Relaxed structures: Pm-3m TbHg(100) on P42/mnm SnO2(100)

6 cells of TbHg(100) on 5 of SnO2(100), with [012] along [012]; the film is strained by −3.0% and −4.1% in the plane and +4.7% along its normal. The learned potential PET-MAD placed the film on the substrate, for up to three pairs of terminations. DFT then relaxed up to 6 Å on each side of the interface, with the rest of the substrate held and the rest of the film rigid, and the same atoms of each slab alone.

The interface (24 Hg, 80 O, 40 Sn and 24 Tb atoms), relaxed in r2SCAN+rVV10:
168
Lattice="-6.4097 4.7519 0 -3.2048 -9.5039 0 0 0 48" pbc="T T F"
O -3.206 -7.779 6.625
O -6.411 -3.027 6.625
O -3.206 -3.027 6.625
O -6.41 1.725 6.625
O -3.206 1.725 6.625
Sn -4.808 -7.183 7.66
Sn -8.013 -2.431 7.66
Sn -4.808 -2.431 7.66
Sn -1.603 -2.431 7.66
Sn -4.808 2.321 7.66
O -6.41 -6.079 8.519
O -3.205 -6.079 8.519
O -6.41 -1.327 8.519
O -3.205 -1.327 8.519
O -6.41 3.425 8.519
O -8.013 -3.779 9.177
O -4.809 -3.779 9.177
O -1.604 -3.779 9.177
O -4.809 0.973 9.177
O -1.604 0.973 9.177
Sn -3.206 -9.499 10.061
Sn -6.411 -4.747 10.061
Sn -3.206 -4.747 10.061
Sn -6.411 0.005 10.061
Sn -3.206 0.005 10.061
O -8.013 -5.681 10.969
O -4.809 -5.681 10.969
O -8.013 -0.93 10.969
O -4.809 -0.93 10.969
O -1.604 -0.93 10.969
O -3.205 -8.053 11.521
O -6.41 -3.301 11.521
O -3.205 -3.301 11.521
O -6.41 1.451 11.521
O -3.205 1.451 11.521
Sn -4.807 -7.128 12.433
Sn -8.012 -2.376 12.433
Sn -4.807 -2.376 12.433
Sn -1.602 -2.376 12.433
Sn -4.807 2.376 12.433
O -6.41 -6.204 13.357
O -3.205 -6.204 13.357
O -6.41 -1.452 13.357
O -3.205 -1.452 13.357
O -6.41 3.3 13.357
O -8.012 -3.828 13.886
O -4.807 -3.828 13.886
O -1.602 -3.828 13.886
O -4.807 0.923 13.886
O -1.602 0.924 13.886
Sn -6.41 -4.752 14.809
Sn -3.205 -4.752 14.809
Sn -6.41 0 14.809
Sn -3.205 0 14.809
Sn 0 0 14.809
O -8.012 -5.676 15.733
O -4.807 -5.676 15.733
O -8.012 -0.924 15.733
O -4.807 -0.923 15.733
O -1.602 -0.923 15.733
O -3.205 -8.052 16.262
O -6.41 -3.299 16.262
O -3.205 -3.3 16.262
O -6.41 1.452 16.262
O -3.205 1.452 16.262
Sn -4.807 -7.128 17.185
Sn -8.012 -2.376 17.185
Sn -4.807 -2.376 17.185
Sn -1.602 -2.376 17.185
Sn -4.807 2.376 17.185
O -6.41 -6.204 18.109
O -3.205 -6.204 18.109
O -6.41 -1.452 18.109
O -3.205 -1.452 18.109
O -6.41 3.3 18.109
O -8.012 -3.828 18.638
O -4.807 -3.828 18.638
O -1.602 -3.828 18.638
O -4.807 0.923 18.638
O -1.602 0.924 18.638
Sn -6.41 -4.752 19.561
Sn -3.205 -4.752 19.561
Sn -6.41 0 19.561
Sn -3.205 0 19.561
Sn 0 0 19.561
O -8.012 -5.667 20.502
O -4.803 -5.662 20.509
O -8.012 -0.911 20.517
O -4.806 -0.919 20.51
O -1.601 -0.916 20.513
O -3.189 -8.058 21.049
O -6.416 1.434 21.043
O -3.204 1.433 21.042
O -6.408 -3.319 21.05
O -3.199 -3.329 21.062
Sn -4.796 -7.121 21.922
Sn -8.004 -2.367 21.947
Sn -4.807 -2.384 21.933
Sn -1.597 -2.381 21.941
Sn -4.811 2.376 21.915
O -6.408 -6.223 22.874
O -3.199 -6.211 22.948
O -6.401 -1.452 22.9
O -3.205 -1.466 22.894
O -6.403 3.299 22.889
O -4.84 0.972 23.441
O -1.589 0.954 23.409
O -7.969 -3.78 23.468
O -4.803 -3.782 23.488
O -1.591 -3.768 23.52
Sn -9.595 -4.736 24.347
Sn -3.203 0.044 24.285
Sn -6.396 -4.79 24.353
Sn -3.203 -4.734 24.413
Sn -6.399 -0.012 24.39
O -5.361 -7.485 26.977
O -7.762 -3.697 27.003
O -4.504 -1.88 27.087
O -4.886 1.994 27.099
Tb -6.636 -1.961 27.447
O -1.418 -0.693 27.353
Tb -3.476 0.165 27.428
Tb -6.723 -5.869 27.519
Tb -3.5 -8.36 27.604
Tb -3.64 -3.645 27.925
Tb -6.752 2.332 28.05
Hg -7.681 -0.142 29.679
Hg -4.334 -6.364 29.946
Hg -5.889 -3.627 29.954
Hg -8.901 -5.168 30.133
Hg -2.643 -1.862 30.214
Hg -4.249 1.398 30.199
Tb -8.288 -2.571 31.599
Tb -5.177 -1.075 31.634
Tb -1.768 0.582 31.754
Tb -6.671 2.048 31.94
Tb -6.622 -5.802 31.97
Tb -3.444 -4.21 31.976
Hg -4.245 -6.603 33.771
Hg -9.052 -5.019 33.771
Hg -5.847 -3.435 33.771
Hg -2.643 -1.851 33.771
Hg -7.45 -0.267 33.771
Hg -4.245 1.317 33.771
Tb -6.649 -5.811 35.704
Tb -3.444 -4.227 35.704
Tb -8.251 -2.643 35.704
Tb -5.046 -1.059 35.704
Tb -1.841 0.525 35.704
Tb -6.649 2.109 35.704
Hg -4.242 -6.598 37.66
Hg -9.05 -5.014 37.66
Hg -5.845 -3.43 37.66
Hg -2.64 -1.846 37.66
Hg -7.447 -0.262 37.66
Hg -4.242 1.322 37.66
Tb -6.649 -5.816 39.588
Tb -3.444 -4.232 39.588
Tb -8.251 -2.648 39.588
Tb -5.046 -1.064 39.588
Tb -1.842 0.52 39.588
Tb -6.649 2.104 39.588
Hg -4.247 -6.607 41.357
Hg -9.054 -5.023 41.357
Hg -5.85 -3.439 41.357
Hg -2.645 -1.855 41.357
Hg -7.452 -0.271 41.357
Hg -4.247 1.313 41.357

The strained slab of Pm-3m TbHg(100) alone (24 Hg and 24 Tb atoms), relaxed in r2SCAN+rVV10:
48
Lattice="-6.4097 4.7519 0 -3.2048 -9.5039 0 0 0 26.88" pbc="T T F"
Tb -6.646 -5.824 6.823
Tb -3.439 -4.237 6.818
Tb -8.251 -2.656 6.823
Tb -5.047 -1.071 6.822
Tb -1.843 0.51 6.821
Tb -6.646 2.097 6.821
Hg -4.243 -6.612 8.607
Hg -9.052 -5.029 8.611
Hg -5.845 -3.446 8.609
Hg -2.642 -1.862 8.613
Hg -7.45 -0.275 8.613
Hg -4.245 1.307 8.614
Tb -6.649 -5.822 10.615
Tb -3.445 -4.24 10.614
Tb -8.248 -2.654 10.614
Tb -5.044 -1.07 10.615
Tb -1.839 0.516 10.613
Tb -6.649 2.098 10.615
Hg -4.244 -6.613 12.521
Hg -9.052 -5.029 12.521
Hg -5.847 -3.445 12.521
Hg -2.642 -1.861 12.521
Hg -7.449 -0.277 12.521
Hg -4.244 1.307 12.521
Tb -6.648 -5.821 14.454
Tb -3.443 -4.237 14.454
Tb -8.25 -2.653 14.454
Tb -5.045 -1.069 14.454
Tb -1.841 0.515 14.454
Tb -6.648 2.099 14.454
Hg -4.242 -6.608 16.41
Hg -9.049 -5.024 16.41
Hg -5.844 -3.44 16.41
Hg -2.639 -1.856 16.41
Hg -7.447 -0.272 16.41
Hg -4.242 1.312 16.41
Tb -6.648 -5.826 18.338
Tb -3.443 -4.242 18.338
Tb -8.251 -2.658 18.338
Tb -5.046 -1.074 18.338
Tb -1.841 0.51 18.338
Tb -6.648 2.094 18.338
Hg -4.247 -6.617 20.107
Hg -9.054 -5.033 20.107
Hg -5.849 -3.449 20.107
Hg -2.644 -1.865 20.107
Hg -7.451 -0.281 20.107
Hg -4.247 1.303 20.107
